Relaxed structures: Cmcm InBr(110) on I-42d CuInSe2(110)

3 cells of InBr(110) on 2 of CuInSe2(110), with [1-12] along [1-10]; the film is strained by +4.3% and +2.8% in the plane and −3.5% along its normal. The learned potential PET-MAD placed the film on the substrate, for up to three pairs of terminations. DFT then relaxed up to 6 Å on each side of the interface, with the rest of the substrate held and the rest of the film rigid, and the same atoms of each slab alone.

The interface (36 Br, 22 Cu, 58 In and 44 Se atoms), relaxed in r2SCAN+rVV10:
160
Lattice="4.7131 6.689 0 -9.4933 6.689 0 0 0 60.48" pbc="T T F"
Se -6.941 7.616 7.181
Se 0.162 7.616 7.181
Se -2.388 4.078 7.348
Se -4.778 10.767 7.348
In -9.012 6.515 8.052
In -1.908 6.515 8.052
Cu -6.826 9.763 8.069
Cu 0.277 9.763 8.069
Cu -6.184 6.815 9.29
Cu 0.919 6.815 9.29
Se -5.91 4.343 9.393
Se 1.193 4.343 9.393
In -1.187 3.265 9.495
In -3.577 9.954 9.495
Se -3.761 7.378 9.625
Se 3.342 7.378 9.625
Se -7.209 7.451 11.394
Se -0.106 7.451 11.394
In -4.744 3.377 11.517
In 2.359 3.377 11.517
Cu -2.399 6.683 11.501
Cu 4.705 6.683 11.501
Se -2.302 4.273 11.651
Se -4.692 10.962 11.651
Se -1.115 0.937 13.442
Se -3.506 7.626 13.442
Cu -1.195 3.345 13.565
In -5.942 6.689 13.565
In 1.161 6.689 13.565
Cu -3.585 10.034 13.565
Se 1.099 4.08 13.689
Se -1.291 10.769 13.689
Se -2.453 4.08 15.487
Se -4.843 10.769 15.487
In 0 0 15.611
Cu -4.747 3.344 15.611
Cu 2.357 3.344 15.611
In -2.39 6.689 15.611
Se -7.057 7.626 15.735
Se 0.046 7.626 15.735
Se -5.862 4.282 17.533
Se 1.241 4.282 17.533
In -1.195 3.345 17.657
Cu -5.942 6.689 17.657
Cu 1.161 6.689 17.657
In -3.585 10.034 17.657
Se -3.648 7.424 17.78
Se 3.455 7.424 17.78
Se -7.199 7.424 19.579
Se -0.096 7.424 19.579
Cu 0 0 19.702
In -4.747 3.344 19.702
In 2.357 3.344 19.702
Cu -2.39 6.689 19.702
Se -2.31 4.282 19.826
Se -4.701 10.971 19.826
Se -1.115 0.937 21.625
Se -3.506 7.626 21.625
Cu -1.195 3.345 21.748
In -5.942 6.689 21.748
In 1.161 6.689 21.748
Cu -3.585 10.034 21.748
Se 1.099 4.08 21.872
Se -1.291 10.769 21.872
Se -2.46 4.062 23.649
Se -4.844 10.737 23.679
In -2.372 6.668 23.763
Cu -7.143 10.021 23.798
Cu -0.043 10.025 23.799
In -4.775 13.338 23.765
Se -7.072 7.617 23.929
Se 0.049 7.62 23.938
Se -5.876 4.34 25.685
Se 1.26 4.3 25.724
In -1.163 3.337 25.797
Se -3.702 7.431 25.87
Se 3.413 7.4 25.908
In -3.573 10.051 25.865
Cu 1.068 6.704 25.954
Cu -6.058 6.76 25.977
In 0.066 9.854 27.649
Cu -4.711 13.134 27.6
Cu -2.43 6.533 27.72
In -7.044 9.926 27.787
Se -2.273 4.135 27.97
Se -0.144 7.324 27.962
Se -7.234 7.38 27.984
Se -4.626 10.824 28.113
In -4.689 6.88 29.135
In 2.676 7.112 29.412
Br -5.82 4.293 29.804
Br 1.529 4.309 30.005
In -1.925 7.835 30.536
Br -2.135 4.926 31.236
Br 0.147 0.974 31.934
Br 0.831 7.533 31.872
Br -5.04 7.486 31.975
In -4.44 4.664 33.02
In 0.155 4.777 33.04
In -4.623 11.648 32.981
In -7.104 8.935 33.679
In -2.014 2.256 33.806
In -2.34 8.944 33.776
Br -7.138 6.038 34.794
Br 2.755 6.099 34.845
Br -2.187 6.179 34.809
Br 0.203 2.467 36.061
Br -4.555 9.156 36.061
Br 0.181 9.156 36.061
In -4.531 6.309 37.068
In 0.205 6.309 37.068
In -4.553 12.998 37.068
In -2.137 3.804 37.889
In 2.598 3.804 37.889
In -2.16 10.493 37.889
Br -6.874 7.644 38.887
Br -2.139 7.644 38.887
Br 2.597 7.644 38.887
Br -4.538 4.065 40.135
Br 0.198 4.065 40.135
Br -4.56 10.754 40.135
In 0.222 1.218 41.143
In -4.536 7.907 41.143
In 0.2 7.907 41.143
In -6.878 5.402 41.963
In -2.143 5.402 41.963
In 2.593 5.402 41.963
Br -2.122 2.554 42.961
Br -6.88 9.242 42.961
Br -2.144 9.242 42.961
Br -4.543 5.663 44.209
Br 0.193 5.663 44.209
Br -4.565 12.352 44.209
In 0.217 2.816 45.217
In -4.541 9.505 45.217
In 0.194 9.505 45.217
In -6.884 7 46.037
In -2.148 7 46.037
In 2.587 7 46.037
Br -2.127 4.151 47.035
Br 2.608 4.151 47.035
Br -2.149 10.841 47.035
Br 0.209 0.572 48.283
Br -4.548 7.261 48.283
Br 0.187 7.261 48.283
In -4.508 4.427 49.191
In 0.227 4.427 49.191
In -4.53 11.116 49.191
In -2.134 2.018 50.336
In -6.892 8.707 50.336
In -2.157 8.707 50.336
Br -6.894 5.735 51.263
Br -2.158 5.735 51.263
Br 2.577 5.735 51.263
Br 0.215 2.17 52.395
Br -4.543 8.859 52.395
Br 0.193 8.859 52.395
In -4.527 6.073 53.257
In 0.209 6.073 53.257
In -4.549 12.762 53.257

The strained slab of Cmcm InBr(110) alone (36 Br and 36 In atoms), relaxed in r2SCAN+rVV10:
72
Lattice="4.7131 6.689 0 -9.4933 6.689 0 0 0 38.4" pbc="T T F"
In -6.917 7.328 7.556
In -2.18 7.329 7.558
In 2.556 7.332 7.558
Br -2.178 4.554 8.384
Br 2.559 4.556 8.384
Br -2.199 11.243 8.383
Br 0.211 0.949 9.525
Br -4.549 7.637 9.524
Br 0.188 7.639 9.525
In -4.525 4.67 10.451
In 0.212 4.673 10.452
In -4.548 11.36 10.45
In -2.152 2.269 11.556
In -6.91 8.956 11.555
In -2.175 8.957 11.556
Br -6.911 6.147 12.457
Br -2.176 6.148 12.457
Br 2.559 6.147 12.457
Br 0.199 2.509 13.707
Br -4.559 9.198 13.707
Br 0.177 9.198 13.707
In -4.535 6.351 14.715
In 0.201 6.351 14.715
In -4.557 13.04 14.715
In -2.142 3.846 15.536
In 2.594 3.846 15.536
In -2.164 10.535 15.536
Br -6.878 7.686 16.534
Br -2.143 7.686 16.534
Br 2.592 7.686 16.534
Br -4.542 4.107 17.781
Br 0.194 4.107 17.781
Br -4.564 10.796 17.781
In 0.218 1.26 18.789
In -4.54 7.949 18.789
In 0.195 7.949 18.789
In -6.883 5.444 19.61
In -2.147 5.444 19.61
In 2.588 5.444 19.61
Br -2.126 2.595 20.608
Br -6.884 9.284 20.608
Br -2.148 9.284 20.608
Br -4.547 5.705 21.856
Br 0.188 5.705 21.856
Br -4.569 12.394 21.856
In 0.212 2.858 22.863
In -4.545 9.547 22.863
In 0.19 9.547 22.863
In -6.888 7.042 23.684
In -2.152 7.042 23.684
In 2.583 7.042 23.684
Br -2.131 4.193 24.682
Br 2.604 4.193 24.682
Br -2.154 10.883 24.682
Br 0.205 0.614 25.93
Br -4.553 7.303 25.93
Br 0.183 7.303 25.93
In -4.512 4.469 26.838
In 0.223 4.469 26.838
In -4.535 11.158 26.838
In -2.138 2.06 27.983
In -6.896 8.749 27.983
In -2.161 8.749 27.983
Br -6.898 5.777 28.909
Br -2.162 5.777 28.909
Br 2.573 5.777 28.909
Br 0.211 2.212 30.042
Br -4.547 8.901 30.042
Br 0.189 8.901 30.042
In -4.531 6.115 30.904
In 0.204 6.115 30.904
In -4.553 12.805 30.904

The interface (36 Br, 22 Cu, 58 In and 44 Se atoms), relaxed in r2SCAN+rVV10:
160
Lattice="4.7131 6.689 0 -9.4933 6.689 0 0 0 60.48" pbc="T T F"
Se -6.941 7.616 7.078
Se 0.162 7.616 7.078
Se -2.388 4.078 7.245
Se -4.778 10.767 7.245
In -9.012 6.515 7.95
In -1.908 6.515 7.95
Cu -6.826 9.763 7.966
Cu 0.277 9.763 7.966
Cu -6.184 6.815 9.187
Cu 0.919 6.815 9.187
Se -5.91 4.343 9.29
Se 1.193 4.343 9.29
In -1.187 3.265 9.392
In -3.577 9.954 9.392
Se -3.761 7.378 9.522
Se 3.342 7.378 9.522
Se -7.209 7.451 11.291
Se -0.106 7.451 11.291
In -4.744 3.377 11.414
In 2.359 3.377 11.414
Cu -2.399 6.683 11.398
Cu 4.705 6.683 11.398
Se -2.302 4.273 11.549
Se -4.692 10.962 11.549
Se -1.115 0.937 13.339
Se -3.506 7.626 13.339
Cu -1.195 3.345 13.463
In -5.942 6.689 13.463
In 1.161 6.689 13.463
Cu -3.585 10.034 13.463
Se 1.099 4.08 13.586
Se -1.291 10.769 13.586
Se -2.453 4.08 15.385
Se -4.843 10.769 15.385
In 0 0 15.508
Cu -4.747 3.344 15.508
Cu 2.357 3.344 15.508
In -2.39 6.689 15.508
Se -7.057 7.626 15.632
Se 0.046 7.626 15.632
Se -5.862 4.282 17.43
Se 1.241 4.282 17.43
In -1.195 3.345 17.554
Cu -5.942 6.689 17.554
Cu 1.161 6.689 17.554
In -3.585 10.034 17.554
Se -3.648 7.424 17.677
Se 3.455 7.424 17.677
Se -7.199 7.424 19.476
Se -0.096 7.424 19.476
Cu 0 0 19.6
In -4.747 3.344 19.6
In 2.357 3.344 19.6
Cu -2.39 6.689 19.6
Se -2.31 4.282 19.723
Se -4.701 10.971 19.723
Se -1.115 0.937 21.522
Se -3.506 7.626 21.522
Cu -1.195 3.345 21.645
In -5.942 6.689 21.645
In 1.161 6.689 21.645
Cu -3.585 10.034 21.645
Se 1.099 4.08 21.769
Se -1.291 10.769 21.769
Se -2.439 4.071 23.58
Se -4.816 10.763 23.579
Cu -4.724 3.338 23.668
In -9.481 6.691 23.69
In -2.424 6.674 23.692
Cu -7.112 10.036 23.678
Se -7.038 7.633 23.823
Se -0.003 7.628 23.803
Se -5.814 4.317 25.58
Se 1.253 4.311 25.582
Se 3.269 7.43 25.743
In -3.525 10.054 25.748
In -1.15 3.343 25.751
Cu -5.961 6.71 25.804
Cu 0.924 6.686 25.813
Se -3.634 7.433 25.905
Cu -4.638 13.088 27.09
Cu -1.869 6.606 27.269
In -4.552 3.291 27.598
In -7.043 9.892 27.622
Se -7.311 7.35 27.681
Se -4.657 10.888 27.927
Se -2.179 4.32 27.952
Se 0.214 7.443 27.953
Br 1.581 4.475 29.805
Br -1.158 10.657 29.795
In -2.17 7.665 29.9
In -8.14 6.584 30.416
Br -5.49 7.817 30.612
In -1.039 3.99 31.294
In 2.304 7.615 31.912
In -5.526 10.379 32.002
In -4.099 5.706 32.14
Br -0.384 6.791 32.651
Br 1.173 2.618 32.998
Br -6.674 4.812 33.163
Br -2.964 3.211 34.086
Br 3.236 5.973 34.215
Br -4.552 8.081 34.256
In 0.611 4.839 35.205
In -7.289 7.069 35.205
In -0.983 9.299 35.205
In -0.96 1.791 36.026
In -2.553 6.25 36.026
In -4.146 10.709 36.026
Br -5.243 5.311 37.024
Br 1.064 7.541 37.024
Br -6.836 9.771 37.024
Br -1.5 4.078 38.272
Br -3.093 8.537 38.272
Br -4.687 12.996 38.272
In -4.189 3.142 39.279
In 2.117 5.372 39.279
In -5.783 7.601 39.279
In 0.547 2.323 40.1
In -1.046 6.783 40.1
In -2.64 11.242 40.1
Br -3.736 5.844 41.098
Br 2.57 8.074 41.098
Br -5.33 10.303 41.098
Br 0.007 4.61 42.346
Br -7.893 6.84 42.346
Br -1.587 9.07 42.346
In -2.683 3.675 43.354
In 3.624 5.904 43.354
In -4.276 8.134 43.354
In -5.846 5.086 44.174
In 0.46 7.315 44.174
In -7.44 9.545 44.174
Br -0.636 1.917 45.172
Br -2.23 6.376 45.172
Br -3.823 10.836 45.172
Br 1.513 5.143 46.42
Br -6.386 7.373 46.42
Br -0.08 9.602 46.42
In -1.176 4.207 47.428
In -9.076 6.437 47.428
In -2.769 8.667 47.428
In -4.34 5.618 48.248
In 1.967 7.848 48.248
In -5.933 10.078 48.248
Br 0.897 2.43 49.266
Br -0.697 6.89 49.266
Br -2.29 11.349 49.266
Br -3.182 3.493 50.551
Br 3.125 5.722 50.551
Br -4.775 7.952 50.551
In 0.442 4.777 51.735
In -7.457 7.006 51.735
In -1.151 9.236 51.735
In -1.358 1.625 52.309
In -2.951 6.084 52.309
In -4.545 10.543 52.309
Br -5.47 5.194 53.327
Br 0.837 7.423 53.327
Br -7.063 9.653 53.327

The strained slab of Cmcm InBr(110) alone (36 Br and 36 In atoms), relaxed in r2SCAN+rVV10:
72
Lattice="4.7131 6.689 0 -9.4933 6.689 0 0 0 38.4" pbc="T T F"
Br 1.702 5.241 7.674
Br -6.198 7.47 7.673
Br 0.109 9.7 7.674
In -0.803 4.35 8.705
In -8.703 6.58 8.704
In -2.396 8.809 8.706
In -4.162 5.677 9.193
In 2.144 7.906 9.193
In -5.757 10.137 9.193
Br 1.073 2.501 10.408
Br -0.52 6.961 10.408
Br -2.113 11.422 10.407
Br -3.048 3.557 11.646
Br 3.258 5.787 11.645
Br -4.641 8.017 11.646
In 0.61 4.833 12.683
In -7.29 7.063 12.683
In -0.983 9.293 12.683
In -0.96 1.785 13.504
In -2.554 6.244 13.504
In -4.147 10.704 13.504
Br -5.244 5.306 14.502
Br 1.063 7.535 14.502
Br -6.837 9.765 14.502
Br -1.5 4.072 15.75
Br -3.094 8.531 15.75
Br -4.687 12.991 15.75
In -4.19 3.136 16.758
In 2.117 5.366 16.758
In -5.783 7.596 16.758
In 0.546 2.318 17.578
In -1.047 6.777 17.578
In -2.64 11.236 17.578
Br -3.737 5.838 18.576
Br 2.57 8.068 18.576
Br -5.33 10.297 18.576
Br 0.006 4.604 19.824
Br -7.894 6.834 19.824
Br -1.587 9.064 19.824
In -2.683 3.669 20.832
In 3.623 5.899 20.832
In -4.277 8.129 20.832
In -5.847 5.08 21.652
In 0.46 7.31 21.652
In -7.44 9.539 21.652
Br -0.637 1.911 22.65
Br -2.23 6.371 22.65
Br -3.824 10.83 22.65
Br 1.513 5.137 23.898
Br -6.387 7.367 23.898
Br -0.081 9.596 23.898
In -1.177 4.202 24.906
In -9.077 6.431 24.906
In -2.77 8.661 24.906
In -4.34 5.613 25.727
In 1.966 7.842 25.727
In -5.934 10.072 25.727
Br 0.896 2.425 26.744
Br -0.697 6.884 26.744
Br -2.291 11.343 26.744
Br -3.182 3.487 28.029
Br 3.124 5.717 28.029
Br -4.776 7.946 28.029
In 0.442 4.771 29.213
In -7.458 7.001 29.213
In -1.152 9.23 29.213
In -1.359 1.619 29.787
In -2.952 6.078 29.787
In -4.545 10.538 29.787
Br -5.47 5.188 30.805
Br 0.836 7.417 30.805
Br -7.064 9.647 30.805
